Relaxed structures: P4/mmm MnPt(001) on Pm-3m YPt3(110)

3 cells of MnPt(001) on 2 of YPt3(110), with [110] along [001]; the film is strained by +2.3% and −3.5% in the plane and +0.7% along its normal. The learned potential PET-MAD placed the film on the substrate, for up to three pairs of terminations. DFT then relaxed up to 6 Å on each side of the interface, with the rest of the substrate held and the rest of the film rigid, and the same atoms of each slab alone.

The interface (24 Mn, 48 Pt and 8 Y atoms), relaxed in r2SCAN+rVV10:
80
Lattice="4.0882 0 0 0 11.5632 0 0 0 38.4" pbc="T T F"
Y 4.082 0.004 6.757
Y 4.082 5.785 6.757
Pt 0.001 2.889 6.975
Pt 0.001 8.671 6.975
Pt 2.042 1.423 8.114
Pt 2.043 4.36 8.114
Pt 2.042 7.205 8.114
Pt 2.043 10.141 8.114
Pt 0 0.005 9.597
Pt 0 5.786 9.597
Y 4.086 2.893 9.706
Y 4.086 8.675 9.706
Pt 2.044 1.435 11.118
Pt 2.043 4.347 11.119
Pt 2.044 7.217 11.118
Pt 2.043 10.128 11.119
Pt 4.077 2.888 12.53
Y 0.008 5.814 12.549
Y 0.008 11.526 12.549
Pt 0.053 8.669 12.677
Pt 2.017 1.43 13.932
Pt 2.018 4.343 13.932
Pt 2.126 7.262 14.112
Pt 2.126 10.073 14.113
Y 3.968 2.884 15.355
Pt 0.072 5.783 15.417
Pt 0.072 11.548 15.418
Y 0.147 8.665 15.704
Pt 1.89 1.527 16.726
Pt 1.887 4.237 16.726
Pt 2.258 6.894 16.968
Pt 2.258 10.431 16.969
Mn 0.588 2.877 18.65
Mn 0.378 6.776 18.706
Mn 0.378 10.541 18.707
Mn 2.463 8.659 18.795
Mn 2.586 0.845 18.924
Mn 2.587 4.909 18.924
Pt 0.518 0.943 20.615
Pt 2.581 2.876 20.608
Pt 0.518 4.809 20.615
Pt 0.474 8.658 20.641
Pt 2.527 6.768 20.675
Pt 2.527 10.548 20.675
Mn 2.556 0.952 22.477
Mn 0.523 2.876 22.465
Mn 2.557 4.8 22.476
Mn 0.497 6.726 22.483
Mn 2.537 8.657 22.509
Mn 0.497 10.589 22.483
Pt 0.507 0.949 24.32
Pt 2.551 2.876 24.32
Pt 0.507 4.803 24.32
Pt 2.551 6.731 24.32
Pt 0.507 8.658 24.32
Pt 2.551 10.585 24.32
Mn 2.551 0.949 26.157
Mn 0.507 2.876 26.157
Mn 2.551 4.803 26.157
Mn 0.507 6.731 26.157
Mn 2.551 8.658 26.157
Mn 0.507 10.585 26.157
Pt 0.507 0.949 27.993
Pt 2.551 2.876 27.993
Pt 0.507 4.803 27.993
Pt 2.551 6.731 27.993
Pt 0.507 8.658 27.993
Pt 2.551 10.585 27.993
Mn 2.551 0.949 29.83
Mn 0.507 2.876 29.83
Mn 2.551 4.803 29.83
Mn 0.507 6.731 29.83
Mn 2.551 8.658 29.83
Mn 0.507 10.585 29.83
Pt 0.507 0.949 31.667
Pt 2.551 2.876 31.667
Pt 0.507 4.803 31.667
Pt 2.551 6.731 31.667
Pt 0.507 8.658 31.667
Pt 2.551 10.585 31.667

The slab of Pm-3m YPt3(110) alone (24 Pt and 8 Y atoms), relaxed in r2SCAN+rVV10:
32
Lattice="4.0882 0 0 0 11.5632 0 0 0 23.04" pbc="T T F"
Y 4.082 0.004 6.542
Y 4.082 5.785 6.542
Pt 0.001 2.889 6.759
Pt 0.001 8.671 6.759
Pt 2.042 1.423 7.898
Pt 2.043 4.36 7.898
Pt 2.042 7.205 7.898
Pt 2.043 10.141 7.898
Pt 0 0.005 9.381
Pt 0 5.786 9.381
Y 4.086 2.893 9.49
Y 4.086 8.675 9.49
Pt 2.044 1.435 10.902
Pt 2.043 4.347 10.903
Pt 2.044 7.217 10.902
Pt 2.043 10.128 10.903
Y 0 0 12.308
Y 0 5.782 12.308
Pt 0 2.891 12.36
Pt 0 8.672 12.36
Pt 2.044 1.454 13.75
Pt 2.044 7.236 13.75
Pt 2.044 4.329 13.75
Pt 2.044 10.111 13.75
Pt 0.001 0.001 15.157
Pt 0.001 5.782 15.157
Y 0.001 2.892 15.293
Y 0.001 8.673 15.293
Pt 2.045 1.396 16.498
Pt 2.045 4.388 16.498
Pt 2.045 7.177 16.498
Pt 2.045 10.17 16.498

The strained slab of P4/mmm MnPt(001) alone (24 Mn and 24 Pt atoms), relaxed in r2SCAN+rVV10:
48
Lattice="4.0882 0 0 0 11.5632 0 0 0 25.92" pbc="T T F"
Mn 2.575 0.953 6.533
Mn 0.531 2.88 6.533
Mn 2.575 4.807 6.533
Mn 0.531 6.735 6.533
Mn 2.575 8.662 6.533
Mn 0.531 10.589 6.533
Pt 0.531 0.953 8.338
Pt 2.575 2.88 8.338
Pt 0.531 4.808 8.338
Pt 2.575 6.735 8.338
Pt 0.531 8.662 8.338
Pt 2.575 10.589 8.338
Mn 2.575 0.953 10.209
Mn 0.531 2.88 10.209
Mn 2.575 4.808 10.209
Mn 0.531 6.735 10.209
Mn 2.575 8.662 10.209
Mn 0.531 10.589 10.209
Pt 0.531 0.953 12.042
Pt 2.575 2.88 12.042
Pt 0.531 4.808 12.042
Pt 2.575 6.735 12.042
Pt 0.531 8.662 12.042
Pt 2.575 10.589 12.042
Mn 2.575 0.953 13.878
Mn 0.531 2.88 13.878
Mn 2.575 4.808 13.878
Mn 0.531 6.735 13.878
Mn 2.575 8.662 13.878
Mn 0.531 10.589 13.878
Pt 0.531 0.953 15.715
Pt 2.575 2.88 15.715
Pt 0.531 4.808 15.715
Pt 2.575 6.735 15.715
Pt 0.531 8.662 15.715
Pt 2.575 10.589 15.715
Mn 2.575 0.953 17.552
Mn 0.531 2.88 17.552
Mn 2.575 4.808 17.552
Mn 0.531 6.735 17.552
Mn 2.575 8.662 17.552
Mn 0.531 10.589 17.552
Pt 0.531 0.953 19.389
Pt 2.575 2.88 19.389
Pt 0.531 4.808 19.389
Pt 2.575 6.735 19.389
Pt 0.531 8.662 19.389
Pt 2.575 10.589 19.389

The interface (24 Mn, 48 Pt and 8 Y atoms), relaxed in r2SCAN+rVV10:
80
Lattice="4.0882 0 0 0 11.5632 0 0 0 40.32" pbc="T T F"
Pt 2.047 0.983 7.424
Pt 2.047 6.765 7.424
Y 4.085 2.833 8.419
Y 4.085 8.615 8.419
Pt 0.003 5.649 8.692
Pt 0.003 11.431 8.692
Pt 2.042 4.301 9.991
Pt 2.042 10.082 9.991
Pt 2.043 1.474 10.058
Pt 2.043 7.255 10.058
Pt 4.087 2.927 11.41
Pt 4.087 8.709 11.41
Y 4.088 0.012 11.507
Y 4.088 5.794 11.507
Pt 2.044 1.445 12.911
Pt 2.044 4.336 12.911
Pt 2.044 7.227 12.911
Pt 2.044 10.118 12.911
Pt 3.981 0.001 14.376
Y 4.085 2.897 14.361
Pt 0.108 5.782 14.376
Y 0.002 8.678 14.361
Pt 1.851 1.469 15.755
Pt 2.236 4.346 15.757
Pt 2.237 7.251 15.755
Pt 1.851 10.127 15.757
Y 3.54 0.016 17.285
Y 0.548 5.798 17.286
Pt 1.084 1.973 18.28
Pt 3 3.843 18.281
Pt 3.002 7.755 18.281
Pt 1.085 9.624 18.281
Mn 1.078 0.021 20.029
Mn 3.102 1.922 20.039
Mn 0.98 3.905 20.04
Mn 3.005 5.802 20.029
Mn 0.981 7.704 20.039
Mn 3.104 9.687 20.04
Pt 3.081 0.023 21.87
Pt 1.031 1.948 21.875
Pt 3.052 3.878 21.877
Pt 1.002 5.805 21.87
Pt 3.052 7.73 21.875
Pt 1.031 9.66 21.877
Mn 1.027 0.023 23.717
Mn 3.068 1.951 23.715
Mn 1.014 3.877 23.715
Mn 3.056 5.805 23.717
Mn 1.014 7.733 23.715
Mn 3.068 9.659 23.715
Pt 3.063 0.023 25.556
Pt 1.019 1.951 25.556
Pt 3.063 3.878 25.556
Pt 1.019 5.805 25.556
Pt 3.063 7.732 25.556
Pt 1.019 9.659 25.556
Mn 1.019 0.023 27.393
Mn 3.063 1.951 27.393
Mn 1.019 3.878 27.393
Mn 3.063 5.805 27.393
Mn 1.019 7.732 27.393
Mn 3.063 9.659 27.393
Pt 3.063 0.023 29.23
Pt 1.019 1.951 29.23
Pt 3.063 3.878 29.23
Pt 1.019 5.805 29.23
Pt 3.063 7.732 29.23
Pt 1.019 9.659 29.23
Mn 1.019 0.023 31.067
Mn 3.063 1.951 31.067
Mn 1.019 3.878 31.067
Mn 3.063 5.805 31.067
Mn 1.019 7.732 31.067
Mn 3.063 9.659 31.067
Pt 3.063 0.023 32.903
Pt 1.019 1.951 32.903
Pt 3.063 3.878 32.903
Pt 1.019 5.805 32.903
Pt 3.063 7.732 32.903
Pt 1.019 9.659 32.903

The slab of Pm-3m YPt3(110) alone (24 Pt and 8 Y atoms), relaxed in r2SCAN+rVV10:
32
Lattice="4.0882 0 0 0 11.5632 0 0 0 24" pbc="T T F"
Pt 2.047 0.983 6.51
Pt 2.047 6.765 6.51
Y 4.085 2.833 7.505
Y 4.085 8.615 7.505
Pt 0.003 5.649 7.778
Pt 0.003 11.431 7.778
Pt 2.043 1.474 9.144
Pt 2.042 4.301 9.077
Pt 2.043 7.255 9.144
Pt 2.042 10.082 9.077
Pt 4.087 2.927 10.496
Pt 4.087 8.709 10.496
Y 4.088 0.012 10.593
Y 4.088 5.794 10.593
Pt 2.044 1.445 11.997
Pt 2.044 4.336 11.997
Pt 2.044 7.227 11.997
Pt 2.044 10.118 11.997
Y 0 2.901 13.384
Y 0 8.683 13.384
Pt 0 5.755 13.523
Pt 0 11.537 13.523
Pt 2.044 1.461 14.849
Pt 2.044 7.243 14.849
Pt 2.044 4.412 14.927
Pt 2.044 10.193 14.927
Pt 0 3.014 16.18
Pt 0 8.796 16.18
Y 0 0.045 16.492
Y 0 5.827 16.492
Pt 2.044 1.875 17.457
Pt 2.044 7.657 17.457
